Relaxed structures from a DFT study of the reaction SiH4(g) + H* → SiH3* + H2(g) (exchange with a surface group; the molecule's H atom bonds to the surface group's H atom, and the rest of the molecule stays on the surface) at a surface Al atom on H-covered AlN(0001)

They can include metastable forms and reference structures, such as a clean host or a free molecule. Learned potentials proposed many of the starting structures, and made any amorphous part.

A slab (Al48B3F9H22N48Si), relaxed in r2SCAN+rVV10 with the first 45 atoms held:
131
Lattice="10.7519 0 0 -5.3759 9.3114 0 0 0 27.5" pbc="T T F"
F 3.006 1.156 6
F 8.248 2.026 6
F -0.502 3.026 6
F -2.37 4.259 6
F 2.872 5.129 6
F 4.874 6.13 6
F 3.006 7.363 6
F -2.504 8.233 6
F -0.502 9.234 6
B 3.584 0 6.457
B -1.792 3.104 6.457
B 3.584 6.208 6.457
H 8.96 0 6.987
H 0.896 1.552 6.987
H 6.272 1.552 6.987
H 3.584 3.104 6.987
H 0.896 4.656 6.987
H 6.272 4.656 6.987
H -1.792 6.208 6.987
H -4.48 7.76 6.987
H 0.896 7.76 6.987
N 3.584 0 7.997
N 8.96 0 7.997
N 0.896 1.552 7.997
N 6.272 1.552 7.997
N -1.792 3.104 7.997
N 3.584 3.104 7.997
N 0.896 4.656 7.997
N 6.272 4.656 7.997
N -1.792 6.208 7.997
N 3.584 6.208 7.997
N -4.48 7.76 7.997
N 0.896 7.76 7.997
Al 1.792 0 8.585
Al 7.168 0 8.585
Al -0.896 1.552 8.585
Al 4.48 1.552 8.585
Al 1.792 3.104 8.585
Al 7.168 3.104 8.585
Al -0.896 4.656 8.585
Al 4.48 4.656 8.585
Al -3.584 6.208 8.585
Al 1.792 6.208 8.585
Al -0.896 7.76 8.585
Al 4.48 7.76 8.585
N 1.786 0 10.469
N 7.167 0 10.46
N -0.893 1.548 10.474
N 4.483 1.557 10.469
N 1.792 3.103 10.46
N 7.164 3.103 10.475
N -0.894 4.66 10.474
N 4.482 4.652 10.474
N -3.584 6.208 10.46
N 1.788 6.208 10.474
N -0.893 7.754 10.469
N 4.482 7.763 10.474
Al 3.584 0 11.08
Al 8.959 0 11.088
Al 0.898 1.55 11.091
Al 6.269 1.551 11.091
Al -1.792 3.104 11.089
Al 3.585 3.101 11.091
Al 0.896 4.655 11.088
Al 6.272 4.656 11.088
Al -1.791 6.21 11.091
Al 3.584 6.207 11.089
Al -4.478 7.761 11.091
Al 0.893 7.76 11.091
N 3.584 0 12.972
N 8.957 0 12.962
N 6.269 1.548 12.964
N 0.901 1.551 12.964
N -1.792 3.104 13.002
N 3.582 3.099 12.964
N 0.897 4.653 12.961
N 6.273 4.658 12.961
N -1.794 6.212 12.964
N 3.584 6.208 13.002
N -4.475 7.76 12.964
N 0.893 7.763 12.964
Al 1.787 0 13.588
Al 7.167 0 13.609
Al -0.879 1.527 13.574
Al 4.482 1.556 13.588
Al 1.793 3.103 13.609
Al 7.138 3.101 13.574
Al 4.493 4.628 13.574
Al -0.883 4.683 13.574
Al -3.583 6.209 13.609
Al 1.762 6.21 13.574
Al -0.894 7.756 13.588
Al 4.497 7.784 13.574
N 1.79 0 15.47
N 7.17 0 15.464
N -0.89 1.542 15.469
N 4.481 1.554 15.469
N 1.791 3.106 15.463
N 7.156 3.104 15.469
N 4.486 4.645 15.469
N -0.89 4.666 15.469
N 1.78 6.208 15.469
N 7.167 6.206 15.464
N -0.895 7.757 15.469
N 4.486 7.77 15.469
Al -1.792 3.104 15.735
Al 3.584 6.208 15.736
Al 3.584 0 15.922
Al 8.939 0 16.169
Al 6.275 1.534 16.158
Al 0.911 1.564 16.158
Al 3.567 3.097 16.158
Al 0.906 4.637 16.169
Al 6.283 4.674 16.169
Al -1.809 6.214 16.158
Al -4.465 7.748 16.158
Al 0.899 7.778 16.158
H 3.587 0.001 17.717
H 6.265 1.535 17.743
H 0.914 1.554 17.743
H 3.573 3.09 17.743
H -1.803 6.222 17.742
H -4.463 7.756 17.743
H 0.89 7.776 17.743
H 8.959 0 17.751
H 0.896 4.654 17.751
H 6.273 4.657 17.751
Si 3.585 0.001 19.254
H 2.157 -0.001 19.609
H 4.296 1.238 19.612
H -1.077 8.077 19.612

A slab (Al48B3F9H20N48Si), relaxed in r2SCAN+rVV10 with the first 45 atoms held:
129
Lattice="10.7519 0 0 -5.3759 9.3114 0 0 0 27.5" pbc="T T F"
F 3.006 1.156 6
F 8.248 2.026 6
F -0.502 3.026 6
F -2.37 4.259 6
F 2.872 5.129 6
F 4.874 6.13 6
F 3.006 7.363 6
F -2.504 8.233 6
F -0.502 9.234 6
B 3.584 0 6.457
B -1.792 3.104 6.457
B 3.584 6.208 6.457
H 8.96 0 6.987
H 0.896 1.552 6.987
H 6.272 1.552 6.987
H 3.584 3.104 6.987
H 0.896 4.656 6.987
H 6.272 4.656 6.987
H -1.792 6.208 6.987
H -4.48 7.76 6.987
H 0.896 7.76 6.987
N 3.584 0 7.997
N 8.96 0 7.997
N 0.896 1.552 7.997
N 6.272 1.552 7.997
N -1.792 3.104 7.997
N 3.584 3.104 7.997
N 0.896 4.656 7.997
N 6.272 4.656 7.997
N -1.792 6.208 7.997
N 3.584 6.208 7.997
N -4.48 7.76 7.997
N 0.896 7.76 7.997
Al 1.792 0 8.585
Al 7.168 0 8.585
Al -0.896 1.552 8.585
Al 4.48 1.552 8.585
Al 1.792 3.104 8.585
Al 7.168 3.104 8.585
Al -0.896 4.656 8.585
Al 4.48 4.656 8.585
Al -3.584 6.208 8.585
Al 1.792 6.208 8.585
Al -0.896 7.76 8.585
Al 4.48 7.76 8.585
N -0.894 1.548 10.474
N 4.483 1.558 10.468
N 1.792 3.104 10.461
N 7.164 3.107 10.474
N -0.894 4.664 10.475
N 4.481 4.652 10.476
N -3.582 6.208 10.463
N 1.788 6.209 10.479
N -0.894 7.752 10.465
N 4.484 7.76 10.475
N -3.592 9.31 10.465
N 1.791 9.308 10.458
Al 0.899 1.547 11.089
Al 6.273 1.55 11.082
Al -1.79 3.108 11.084
Al 3.585 3.102 11.089
Al 0.896 4.656 11.089
Al 6.271 4.66 11.091
Al -1.79 6.215 11.103
Al 3.584 6.207 11.093
Al -4.476 7.761 11.095
Al 0.886 7.76 11.096
Al -1.793 9.307 11.074
Al 3.583 9.308 11.083
N 6.281 1.547 12.95
N 0.902 1.549 12.962
N -1.788 3.112 12.993
N 3.582 3.098 12.966
N 0.898 4.652 12.964
N 6.265 4.663 12.969
N -1.793 6.219 12.982
N 3.584 6.203 13.014
N -4.472 7.759 12.968
N 0.88 7.764 12.97
N -1.794 9.307 12.954
N 3.582 9.304 12.952
Al 4.489 1.535 13.559
Al 9.867 1.525 13.555
Al 1.788 3.098 13.594
Al 7.143 3.105 13.559
Al 4.49 4.625 13.581
Al -0.881 4.688 13.582
Al -3.583 6.212 13.623
Al 1.755 6.215 13.575
Al -0.908 7.775 13.633
Al 4.502 7.785 13.577
Al -3.575 9.31 13.603
Al 1.793 9.306 13.599
N 9.845 1.538 15.437
N 4.512 1.555 15.416
N 7.167 3.122 15.445
N 1.783 0.003 15.469
N 1.8 3.095 15.465
N 4.46 4.624 15.518
N -0.874 4.665 15.483
N 1.77 6.212 15.464
N 7.16 6.2 15.481
N -0.916 7.786 15.518
N 4.484 7.762 15.47
N 1.797 9.306 15.451
Al -1.787 3.105 15.731
Al 3.568 6.215 15.743
Al 3.572 3.032 16.022
Al 3.567 0.041 16.132
Al 0.879 1.545 16.128
Al 6.297 1.542 16.104
Al 0.919 4.643 16.171
Al 6.291 4.667 16.181
Al -1.808 6.223 16.181
Al -4.464 7.759 16.165
Al 0.886 7.788 16.171
Al 3.56 9.31 16.162
H 8.967 0.018 17.741
H 6.319 1.627 17.679
H 0.775 1.653 17.699
H -4.475 7.77 17.75
H 3.496 2.636 17.799
H 1.049 4.639 17.751
H 6.216 4.603 17.761
H -1.801 6.157 17.764
H 0.945 7.765 17.753
Si 3.5 1.112 18.41
H 4.724 1.246 19.231
H 2.338 1.195 19.321
